Relaxed crystal structures

LaTe (Fm-3m), relaxed in r2SCAN+rVV10:
{"group": "Fm-3m", "cell": {"a": 6.468}, "sites": [["La", "4a", 0, 0, 0], ["Te", "4b", 0.5, 0.5, 0.5]]}
